Relaxed surfaces of MnCaMg5O8 (Immm)

Miller indices refer to the conventional cell with roughly a = 6.1 Å, b = 6.0 Å, c = 8.5 Å. A slab's termination, or an adsorbate's site, needn't be the most stable one. Unless it was free, the lattice is the bulk crystal's, which may come from another functional.

A (001) slab (6 Ca, 30 Mg, 6 Mn and 48 O atoms), relaxed in r2SCAN with the first 30 atoms held:
90
Lattice="8.554 0 0 0.2611 8.5504 0 0 0 25.9391" pbc="T T F"
Mn 0 0 11.796
O 6.641 0.08 11.796
O 8.532 1.915 11.796
Ca 2.204 2.138 11.796
Mg 6.481 2.138 11.796
O 4.429 2.36 11.796
O 6.321 4.195 11.796
Mn 4.408 4.275 11.796
O 2.494 4.356 11.796
O 4.386 6.19 11.796
Mg 2.334 6.413 11.796
Ca 6.611 6.413 11.796
O 0.283 6.636 11.796
O 2.174 8.47 11.796
O 0 0 13.735
O 4.408 4.275 13.735
Mg 2.138 0 13.939
Mg 6.415 0 13.939
Mg 0.065 2.138 13.939
Mg 4.342 2.138 13.939
O 6.481 2.138 13.857
Mg 2.269 4.275 13.939
Mg 6.546 4.275 13.939
Mg 0.196 6.413 13.939
O 2.334 6.413 13.857
Mg 4.473 6.413 13.939
O 2.204 2.138 14.022
O 6.611 6.413 14.022
O 4.277 0 14.143
O 0.131 4.275 14.143
Ca 6.481 2.138 7.231
Ca 2.334 6.413 7.231
O 2.412 0.079 7.584
O 4.255 1.867 7.583
Mg 2.204 2.138 7.586
O 0.152 2.408 7.583
O 1.996 4.196 7.584
O 6.819 4.354 7.584
O 8.663 6.142 7.583
Mg 6.611 6.413 7.586
O 4.56 6.683 7.583
O 6.403 8.472 7.584
Mn 4.277 0 7.745
Mn 0.131 4.275 7.745
O 4.277 0 9.563
Mg 6.451 0.027 9.65
O 2.204 2.138 9.599
Mg 8.591 2.103 9.649
Mg 4.37 2.172 9.649
Mg 6.51 4.248 9.65
O 0.131 4.275 9.563
Mg 2.305 4.302 9.65
Mg 0.224 6.447 9.649
Mg 4.445 6.378 9.649
O 6.611 6.413 9.599
Mg 2.364 8.524 9.65
O 6.481 2.138 9.66
O 2.334 6.413 9.66
O 0 0 9.864
O 4.408 4.275 9.864
Mn 4.277 0 16.089
O 2.366 0.084 16.071
O 4.252 1.912 16.072
Mg 2.204 2.138 16.083
Ca 6.481 2.138 16.09
O 0.156 2.363 16.072
O 2.041 4.191 16.071
Mn 0.131 4.275 16.089
O 6.774 4.359 16.071
O 8.659 6.188 16.072
Ca 2.334 6.413 16.09
Mg 6.611 6.413 16.083
O 4.563 6.638 16.072
O 6.449 8.467 16.071
O 4.277 0 18.048
O 0.131 4.275 18.048
Mg 2.059 0.018 18.153
Mg 0.081 2.057 18.153
O 2.204 2.138 18.212
Mg 4.327 2.218 18.153
Mg 2.348 4.257 18.153
Mg 6.467 4.294 18.153
Mg 4.488 6.332 18.153
O 6.611 6.413 18.212
Mg 8.734 6.493 18.153
Mg 6.756 8.532 18.153
O 6.481 2.138 18.331
O 2.334 6.413 18.331
O 0 0 18.362
O 4.408 4.275 18.362

A (110) slab (4 Ca, 20 Mg, 4 Mn and 32 O atoms), relaxed in r2SCAN with the first 30 atoms held:
60
Lattice="6.0551 0 0 -0.0125 6.0551 0 0 0 30.2854" pbc="T T F"
O 0.015 0.016 11.785
O 2.923 0.012 12.008
Mg 1.465 1.468 12.008
Mg 4.492 1.468 12.008
O 0.006 2.923 12.008
Mg 1.458 4.495 12.008
Ca 4.486 4.495 12.008
O 2.914 2.92 12.23
O 1.578 1.581 14.065
O 4.302 1.565 14.145
Mn 2.929 2.935 14.145
Mg 5.957 2.935 14.145
O 1.557 4.305 14.145
Mg 2.923 5.963 14.145
O 4.281 4.289 14.225
O 2.945 2.951 16.06
Ca 1.372 1.375 16.283
Mg 4.4 1.375 16.283
O 5.852 2.947 16.283
Mg 1.366 4.403 16.283
Mg 4.394 4.403 16.283
O 2.935 5.858 16.283
O 5.843 5.855 16.505
O 4.507 4.516 18.34
O 4.498 1.185 18.42
Mg 5.864 2.843 18.42
O 1.176 4.501 18.42
Mg 2.831 5.87 18.42
Mn 5.858 5.87 18.42
O 1.167 1.17 18.5
Ca 1.521 1.524 7.48
O 3.096 3.103 7.488
O 5.994 3.085 7.815
Mg 4.508 4.517 7.825
O 3.073 6 7.815
Mg 4.453 1.615 7.914
Mg 1.606 4.457 7.914
O 5.986 5.999 7.893
O 4.69 4.7 9.821
Mg 2.99 0.025 9.881
O 1.34 1.342 9.87
O 4.671 1.355 9.916
Mg 0.018 2.99 9.881
O 1.345 4.674 9.916
Mn 6.035 6.048 9.859
O 5.88 5.892 20.332
Mg 4.327 1.281 20.54
O 5.884 2.74 20.539
Mg 1.272 4.329 20.54
O 2.728 5.89 20.539
Mg 1.267 1.27 20.561
Ca 4.331 4.34 20.606
O 2.728 2.734 20.716
Mn 2.75 2.755 22.542
O 4.098 1.425 22.599
O 1.417 4.101 22.599
O 1.425 1.427 22.682
Mg 5.816 2.712 22.688
Mg 2.7 5.821 22.688
O 4.044 4.052 22.83

A (103) slab (8 Ca, 40 Mg, 8 Mn and 64 O atoms, net moment 0.7 μB), relaxed in r2SCAN with the first 46 atoms held:
120
Lattice="10.5862 0 0 -3.3501 11.4306 0 0 0 25.2723" pbc="T T F"
O 4.256 1.247 11.026
O 2.581 6.963 11.026
O 3.467 4.119 11.136
O 1.792 9.835 11.136
O 9.47 1.121 11.303
O 8.577 4.169 11.303
O 7.795 6.836 11.303
O 6.902 9.884 11.303
Mg 2.584 2.309 11.859
Mg 7.877 2.309 11.859
Mg 1.746 5.166 11.859
Mn 7.04 5.166 11.859
Mg 0.909 8.024 11.859
Mg 6.202 8.024 11.859
Mg 0.071 10.882 11.859
Mn 5.365 10.882 11.859
O 7.177 0.449 12.415
O 6.284 3.497 12.414
O 5.502 6.164 12.415
O 4.609 9.212 12.414
O 1.701 0.498 12.581
O 0.025 6.214 12.581
O 0.912 3.37 12.691
O -0.763 9.086 12.691
Mg -0.087 1.526 13.154
Mg -0.925 4.383 13.154
Ca 4.368 4.383 13.154
Mg -1.762 7.241 13.154
Mg -2.6 10.099 13.154
Ca 2.693 10.099 13.154
O 7.825 5.397 13.617
O 6.15 11.112 13.617
O 8.711 2.553 13.727
O 7.036 8.269 13.727
O 3.234 2.603 13.893
O 2.453 5.27 13.893
O 1.559 8.318 13.893
O 0.778 10.985 13.893
Mg 2.535 0.743 14.449
Mg 7.828 0.743 14.449
Mn 1.697 3.6 14.449
Mg 6.99 3.6 14.449
Mg 0.86 6.458 14.449
Mg 6.153 6.458 14.449
Mn 0.022 9.316 14.449
Mg 5.315 9.316 14.449
O 2.362 0.692 7.616
O 0.682 6.406 7.609
Ca 5.852 1.706 7.717
Ca 4.175 7.438 7.738
Mg 0.694 1.665 8.17
Mg -0.193 4.688 8.167
Mg -0.982 7.378 8.167
Mg -1.867 10.404 8.17
O 9.678 2.837 8.394
O 7.997 8.549 8.376
O 8.672 5.646 8.611
O 7.001 11.36 8.612
O 4.993 0.033 8.714
O 4.225 2.665 8.711
O 3.324 5.751 8.708
O 2.549 8.386 8.71
Mn 3.409 0.999 9.188
Mn 1.732 6.714 9.186
Mg 2.739 3.904 9.328
Mg 1.061 9.622 9.33
Mg 8.805 1.044 9.378
Mg 7.978 3.873 9.38
Mg 7.134 6.758 9.386
Mg 6.302 9.595 9.385
O 7.042 2.064 9.711
O 5.372 7.781 9.7
O 1.897 2.066 9.779
O 1.038 5 9.776
O 0.221 7.781 9.776
O -0.64 10.714 9.779
O 6.235 4.932 10.041
O 4.56 10.645 10.04
Ca 0.818 0.242 10.645
Mg 6.071 0.238 10.561
Mg 5.24 3.076 10.559
Mg 4.395 5.949 10.563
Ca -0.855 5.953 10.644
Mg 3.56 8.797 10.565
O 0.941 1.949 14.995
O 0.169 4.582 14.995
O -0.734 7.664 14.995
O -1.506 10.297 14.995
O 6.048 1.772 15.14
O 5.282 4.651 15.074
O 4.373 7.488 15.139
O 3.607 10.366 15.074
Mg 4.327 2.8 15.752
Mg 3.479 5.693 15.752
Mg 2.652 8.516 15.752
Mg 1.804 11.408 15.752
O 2.625 3.872 16.096
O 0.95 9.588 16.096
Ca 9.605 2.815 16.178
Ca 7.93 8.531 16.178
O 3.29 0.964 16.369
O 8.341 1.025 16.385
O 7.575 3.64 16.385
O 1.615 6.679 16.369
O 6.666 6.74 16.385
O 5.9 9.355 16.385
Mn 6.71 1.967 16.868
Mg 1.858 2.209 16.94
Mg 1.082 4.858 16.94
Mn 5.035 7.682 16.867
Mg 0.183 7.924 16.94
Mg -0.593 10.574 16.941
Mg 6.096 4.89 16.972
Mg 4.421 10.605 16.972
O 6.164 0.377 17.429
O 5.392 3.01 17.428
O 4.489 6.092 17.429
O 3.717 8.725 17.428
O 0.505 3.251 17.74
O -1.17 8.966 17.741
